Relaxed crystal structures

Ra2MnZn2As2O2 (I4/mmm), relaxed in r2SCAN:
{"group": "I4/mmm", "cell": {"a": 4.264, "c": 20.303}, "sites": [["Ra", "4e", 0, 0, 0.408], ["Mn", "2a", 0, 0, 0], ["Zn", "4d", 0, 0.5, 0.25], ["As", "4e", 0, 0, 0.1786], ["O", "4c", 0, 0.5, 0]]}

Ba2MnCd2As2O2 (I4/mmm), relaxed in r2SCAN:
{"group": "I4/mmm", "cell": {"a": 4.335, "c": 20.142}, "sites": [["Ba", "4e", 0, 0, 0.4145], ["Mn", "2a", 0, 0, 0], ["Cd", "4d", 0, 0.5, 0.25], ["As", "4e", 0, 0, 0.1651], ["O", "4c", 0, 0.5, 0]]}

Ba2MnZn2Sb2O2 (I4/mmm), relaxed in r2SCAN:
{"group": "I4/mmm", "cell": {"a": 4.348, "c": 20.6}, "sites": [["Ba", "4e", 0, 0, 0.4162], ["Mn", "2a", 0, 0, 0], ["Zn", "4d", 0, 0.5, 0.25], ["Sb", "4e", 0, 0, 0.1706], ["O", "4c", 0, 0.5, 0]]}

Sr2MnZn2As2O2 (I4/mmm), relaxed in r2SCAN:
{"group": "I4/mmm", "cell": {"a": 4.137, "c": 18.568}, "sites": [["Sr", "4e", 0, 0, 0.4121], ["Mn", "2a", 0, 0, 0], ["Zn", "4d", 0, 0.5, 0.25], ["As", "4e", 0, 0, 0.1691], ["O", "4c", 0, 0.5, 0]]}

Ca2MnZn2As2O2 (I4/mmm), relaxed in r2SCAN:
{"group": "I4/mmm", "cell": {"a": 4.053, "c": 17.994}, "sites": [["Ca", "4e", 0, 0, 0.4161], ["Mn", "2a", 0, 0, 0], ["Zn", "4d", 0, 0.5, 0.25], ["As", "4e", 0, 0, 0.1645], ["O", "4c", 0, 0.5, 0]]}
